Relaxed point defects in Cs2Zn3Sn2S8 (C2)

Each is one defect in a periodic cell, named by the atoms that it adds and removes. Nearby atoms may have rearranged, and its site needn't be the most stable one. Unless it was free, the lattice is the bulk crystal's, which may come from another functional.

Sn in place of one Cs atom (Cs7S32Sn9Zn12, charge +1), relaxed in r2SCAN:
60
Lattice="10.9099 0 0.0039 5.4493 0 10.9123 2.7247 -12.7213 5.4562" pbc="T T T"
S 9.491 -1.338 1.326
S 4.035 -1.314 1.403
Sn 5.503 -2.673 2.737
Sn 10.913 -2.717 2.718
S 12.29 -1.201 4.02
S 4.077 -8.681 4.066
S 9.545 -8.685 4.08
Cs 12.36 -6.497 4.143
S 9.537 -4.147 4.112
S 6.897 -1.253 4.08
Cs 6.733 -6.477 4.164
S 4.014 -4.057 4.177
Zn 8.222 -2.68 5.354
Zn 13.6 -2.48 5.404
Zn 8.151 -12.716 5.478
Zn 13.631 -12.668 5.515
Sn 5.428 -10.066 5.489
Sn 10.903 -10.116 5.478
S 12.394 -4.048 6.748
S 12.286 -8.678 6.825
Cs 9.534 -6.441 6.808
Sn 4.097 -5.106 6.814
S 6.66 -4.034 6.837
S 9.472 -1.328 6.81
S 4.027 -1.14 6.826
S 4.112 -11.495 6.934
S 9.543 -11.525 6.906
S 6.811 -8.653 6.859
Zn 8.171 -10.059 8.168
Zn 13.637 -10.052 8.184
Sn 10.911 -2.669 8.211
Sn 5.522 -2.397 8.243
S 14.995 -4.029 9.367
S 6.799 -11.5 9.454
S 12.237 -11.492 9.466
S 9.541 -8.661 9.523
S 15.006 -8.678 9.523
Cs 6.75 -6.466 9.494
Cs 12.371 -6.482 9.459
S 9.505 -4.135 9.496
S 12.327 -1.255 9.541
S 6.98 -1.168 9.632
Zn 13.592 -12.7 10.906
Zn 8.202 -12.649 10.883
Sn 10.906 -10.086 10.912
Sn 16.343 -10.116 10.915
Zn 8.214 -2.738 10.936
Zn 13.53 -2.677 10.939
Cs 9.529 -6.433 12.241
S 6.816 -8.71 12.306
S 12.276 -8.666 12.302
Cs 14.995 -6.444 12.308
S 6.841 -4.141 12.255
S 12.284 -4.148 12.279
S 9.579 -11.507 12.354
S 14.975 -11.518 12.352
Zn 8.183 -10.097 13.659
Zn 13.617 -10.08 13.664
S 12.238 -11.493 14.966
S 17.703 -11.527 14.951

Sn in place of one Zn atom (Cs8S32Sn9Zn11, charge +2), loosely relaxed in r2SCAN:
60
Lattice="10.9099 0 0.0039 5.4493 0 10.9123 2.7247 -12.7213 5.4562" pbc="T T T"
S 9.441 -1.278 1.426
S 4.02 -1.23 1.39
Sn 5.447 -2.65 2.744
Sn 10.979 -2.695 2.817
S 4.071 -8.668 4.083
S 9.527 -8.643 4.061
Cs 12.278 -6.38 4.094
Cs 6.818 -6.339 4.092
S 4.054 -4.075 4.098
S 9.513 -4.078 4.092
S 6.897 -1.239 4.065
S 12.352 -1.208 4.096
Sn 5.553 -10.027 5.388
Zn 8.181 -2.649 5.446
Sn 10.808 -10.025 5.524
Zn 2.722 -2.67 5.452
S 12.293 -8.671 6.832
Cs 4.083 -6.38 6.819
Cs 9.543 -6.339 6.82
S 6.853 -4.07 6.815
S 12.303 -4.075 6.813
S 4.006 -1.212 6.815
S 9.459 -1.246 6.843
S 9.546 -11.514 6.914
S 4.142 -11.438 6.916
S 6.835 -8.647 6.853
Sn 5.381 -2.696 8.095
Zn 8.181 -10.062 8.213
Sn 10.914 -2.649 8.169
Zn 13.569 -10.008 8.293
S 6.791 -11.486 9.463
S 12.254 -11.503 9.493
S 9.546 -8.653 9.52
S 15.011 -8.646 9.523
S 9.518 -4.067 9.546
S 6.92 -1.282 9.488
S 12.339 -1.233 9.532
Cs 6.827 -6.369 9.554
Cs 12.272 -6.362 9.554
S 14.993 -4.066 9.572
Zn 8.183 -12.718 10.877
Zn 13.622 -12.719 10.95
Sn 5.452 -10.087 10.912
Sn 10.905 -10.074 10.914
Zn 13.543 -2.724 10.851
Sn 5.451 -0.009 10.911
Zn 10.902 -0.018 10.915
Zn 8.266 -2.719 10.981
S 9.551 -11.499 12.334
S 12.266 -8.651 12.305
S 6.805 -8.647 12.305
Cs 9.539 -6.362 12.27
Cs 14.983 -6.37 12.27
S 6.817 -4.066 12.256
S 12.29 -4.072 12.283
S 15.02 -11.489 12.36
Zn 8.238 -10.01 13.546
Zn 13.633 -10.06 13.609
S 12.267 -11.511 14.909
S 17.666 -11.443 14.911

One Cs vacancy (Cs17S72Sn18Zn27, charge -1), relaxed in r2SCAN:
134
Lattice="-8.1853 12.7213 5.4523 -8.1853 -12.7213 5.4523 -0.0085 0 16.3656" pbc="T T T"
S -1.432 -1.263 1.371
S -1.355 1.234 4.032
S -4.01 -1.211 4.066
S -4.071 4.092 4.051
Cs -4.276 -6.352 4.283
Zn -2.735 -2.649 5.448
Zn -5.442 0.014 5.45
Sn -2.709 2.657 5.442
Zn -8.162 -2.655 5.467
S -9.529 -8.682 6.828
S -9.505 -4.041 6.829
S -4.06 -4.036 6.804
S -6.881 -1.212 6.824
S -1.423 -1.242 6.828
S -6.823 4.095 6.839
S -6.801 8.619 6.821
S -9.555 1.266 6.886
S -4.078 1.272 6.881
Cs -9.593 6.358 6.86
Zn -8.163 -10.065 8.167
Sn -5.475 -2.652 8.167
Sn -10.908 -2.632 8.175
Zn -10.926 2.687 8.199
Zn -5.453 2.694 8.178
Sn -8.187 10.057 8.183
Cs -9.355 -6.378 9.359
Cs -4.27 -6.353 9.375
S -6.805 -8.681 9.511
S -12.28 -4.084 9.541
S -4.044 -1.248 9.541
S -12.294 1.257 9.487
S -6.824 1.269 9.48
S -1.372 1.258 9.475
S -9.565 4.098 9.537
S -4.087 4.098 9.521
S -6.856 -4.044 9.559
S -9.496 -1.228 9.552
Cs -6.789 6.361 9.551
S -9.585 8.639 9.551
Zn -13.644 -2.7 10.901
Zn -8.19 -2.658 10.907
Zn -2.749 -2.685 10.891
Zn -10.93 0.016 10.916
Zn -5.465 0.003 10.91
Zn -0.014 -0.01 10.902
Sn -13.662 2.658 10.923
Sn -8.193 2.658 10.916
Sn -2.728 2.659 10.912
Cs -12.248 -6.357 12.222
Cs -6.83 -6.362 12.247
S -9.53 -8.623 12.275
S -9.53 -4.087 12.255
S -4.093 -4.094 12.252
S -12.352 -1.265 12.275
S -1.443 -1.266 12.27
S -6.894 -1.236 12.292
S -14.999 1.214 12.332
S -9.536 1.242 12.347
S -4.093 1.261 12.339
S -12.273 4.049 12.309
S -6.825 4.1 12.294
Cs -9.574 6.361 12.265
S -6.798 8.625 12.276
Zn -8.184 -10.035 13.625
Sn -10.91 -2.658 13.631
Sn -5.463 -2.655 13.631
Zn -10.92 2.664 13.638
Zn -5.456 2.698 13.633
Sn -8.194 10.059 13.634
S -12.27 1.228 14.948
S -1.392 1.212 14.922
S -6.83 1.267 14.926
S -6.827 -8.63 14.979
Cs -9.539 -6.362 15.006
S -12.288 -4.098 15
S -6.842 -4.096 15.001
S -14.935 -1.265 14.995
S -9.48 -1.264 15.002
S -4.031 -1.264 15.001
S -9.57 4.088 14.978
S -4.078 4.083 14.98
Cs -6.819 6.356 15.007
S -9.593 8.623 14.989
Zn -13.638 -2.696 16.362
Zn -8.187 -2.693 16.371
Zn -2.734 -2.698 16.372
Zn -16.349 -0.003 16.371
Zn -10.903 -0.012 16.376
Zn -5.469 0.003 16.353
Sn -13.641 2.632 16.364
Sn -2.725 2.629 16.365
Sn -8.194 2.661 16.363
Cs -6.834 -6.361 17.746
S -4.083 -4.083 17.743
S -12.339 -1.271 17.736
S -6.899 -1.244 17.719
S -12.278 4.086 17.737
S -6.829 4.099 17.747
Cs -9.605 6.361 17.681
S -6.81 8.624 17.722
S -9.554 -8.64 17.767
Cs -12.246 -6.365 17.762
S -9.517 -4.096 17.751
S -14.991 1.239 17.814
S -4.108 1.244 17.789
S -9.545 1.258 17.802
Zn -8.203 -10.073 19.096
Sn -10.905 -2.656 19.111
Sn -5.462 -2.624 19.095
Zn -10.92 2.693 19.093
Zn -5.458 2.693 19.081
Sn -8.198 10.056 19.087
S -6.847 -8.679 20.419
S -12.292 1.263 20.387
S -6.826 1.271 20.389
S -9.56 4.102 20.435
S -12.285 -4.099 20.474
S -6.834 -4.035 20.469
S -14.945 -1.268 20.45
S -9.489 -1.232 20.455
Cs -12.282 6.359 20.459
Cs -6.843 6.363 20.462
S -9.581 8.618 20.451
Cs -9.358 -6.347 20.652
Zn -13.64 -2.69 21.822
Zn -10.931 0.008 21.822
Sn -13.655 2.655 21.825
Sn -8.198 2.661 21.819
Zn -8.197 12.707 21.812
Cs -12.267 -6.36 23.182
S -12.366 -1.238 23.187
S -15.014 1.234 23.236
S -12.301 4.092 23.224
S -14.949 -1.267 25.896
